Relaxed surfaces of ZrFe2P2 (I4/mmm)

Miller indices refer to the conventional cell with roughly a = 3.7 Å, c = 9.3 Å. A slab's termination, or an adsorbate's site, needn't be the most stable one. Unless it was free, the lattice is the bulk crystal's, which may come from another functional.

A (001) slab (8 Fe, 8 P and 4 Zr atoms, net moment 0.7 μB), relaxed in r2SCAN:
20
Lattice="3.7053 0 0 0 7.4107 0 0 0 24.18" pbc="T T F"
Zr 1.853 1.853 7.835
P 0 0.03 8.503
P 0 3.676 8.503
Fe 1.853 0.016 9.75
Fe 1.853 3.689 9.75
Fe 0 5.558 9.738
Fe 0 1.853 9.841
P 1.853 5.558 10.886
P 1.853 1.853 10.952
Zr 0 0 12.09
Zr 0 3.705 12.09
P 1.853 5.558 13.228
P 1.853 1.853 13.294
Fe 0 5.558 14.339
Fe 0 1.853 14.442
Fe 1.853 3.721 14.43
Fe 1.853 7.395 14.43
P 0 3.735 15.677
P 0 7.381 15.677
Zr 1.853 5.558 16.345

A (001) slab with H added as an adsorbate (16 Fe, 1 H, 16 P and 8 Zr atoms, net moment 2 μB), relaxed in r2SCAN with the first 22 atoms held:
41
Lattice="7.4107 0 0 0 7.4107 0 0 0 24.18" pbc="T T F"
Zr 1.853 1.853 6.585
Zr 5.558 1.853 6.585
P 0 0.03 7.253
P 3.705 0.03 7.253
P 0 3.676 7.253
P 3.705 3.676 7.253
Fe 1.853 0.016 8.5
Fe 5.558 0.016 8.5
Fe 1.853 3.689 8.5
Fe 5.558 3.689 8.5
Fe 0 5.558 8.488
Fe 3.705 5.558 8.488
Fe 0 1.853 8.591
Fe 3.705 1.853 8.591
P 1.853 5.558 9.636
P 5.558 5.558 9.636
P 1.853 1.853 9.702
P 5.558 1.853 9.702
Zr 0 0 10.84
Zr 3.705 0 10.84
Zr 0 3.705 10.84
Zr 3.705 3.705 10.84
P 1.852 1.853 12.032
P 5.558 1.853 12.032
P 1.864 5.558 11.984
P 5.547 5.558 11.984
Fe 0 1.853 13.142
Fe 0 5.558 13.086
Fe 3.705 5.558 13.09
Fe 1.877 3.715 13.184
Fe 5.534 3.715 13.184
Fe 1.877 7.4 13.184
Fe 5.534 7.4 13.184
Fe 3.705 1.852 13.302
P 0 0.022 14.331
P 0 3.683 14.331
P 3.705 3.82 14.504
P 3.705 7.295 14.504
Zr 1.67 5.558 15.204
Zr 5.741 5.558 15.204
H 0 5.558 16.508

A (001) slab with N added as an adsorbate (16 Fe, 1 N, 16 P and 8 Zr atoms, net moment 1.8 μB), relaxed in r2SCAN with the first 22 atoms held:
41
Lattice="7.4107 0 0 0 7.4107 0 0 0 24.18" pbc="T T F"
Zr 1.853 1.853 6.585
Zr 5.558 1.853 6.585
P 0 0.03 7.253
P 3.705 0.03 7.253
P 0 3.676 7.253
P 3.705 3.676 7.253
Fe 1.853 0.016 8.5
Fe 5.558 0.016 8.5
Fe 1.853 3.689 8.5
Fe 5.558 3.689 8.5
Fe 0 5.558 8.488
Fe 3.705 5.558 8.488
Fe 0 1.853 8.591
Fe 3.705 1.853 8.591
P 1.853 5.558 9.636
P 5.558 5.558 9.636
P 1.853 1.853 9.702
P 5.558 1.853 9.702
Zr 0 0 10.84
Zr 3.705 0 10.84
Zr 0 3.705 10.84
Zr 3.705 3.705 10.84
P 1.821 1.851 12.047
P 5.589 1.852 12.047
P 1.87 5.565 11.987
P 5.541 5.565 11.987
Fe 0 5.545 13.021
Fe 3.705 5.559 13.08
Fe 0 1.86 13.202
Fe 1.871 3.713 13.169
Fe 5.539 3.713 13.169
Fe 1.862 7.4 13.181
Fe 5.549 7.399 13.181
Fe 3.705 1.852 13.256
P 0 0.055 14.349
P 0 3.716 14.374
P 3.705 3.807 14.457
P 3.705 7.32 14.452
Zr 1.701 5.612 15.181
Zr 5.709 5.613 15.181
N 0 6.731 15.878
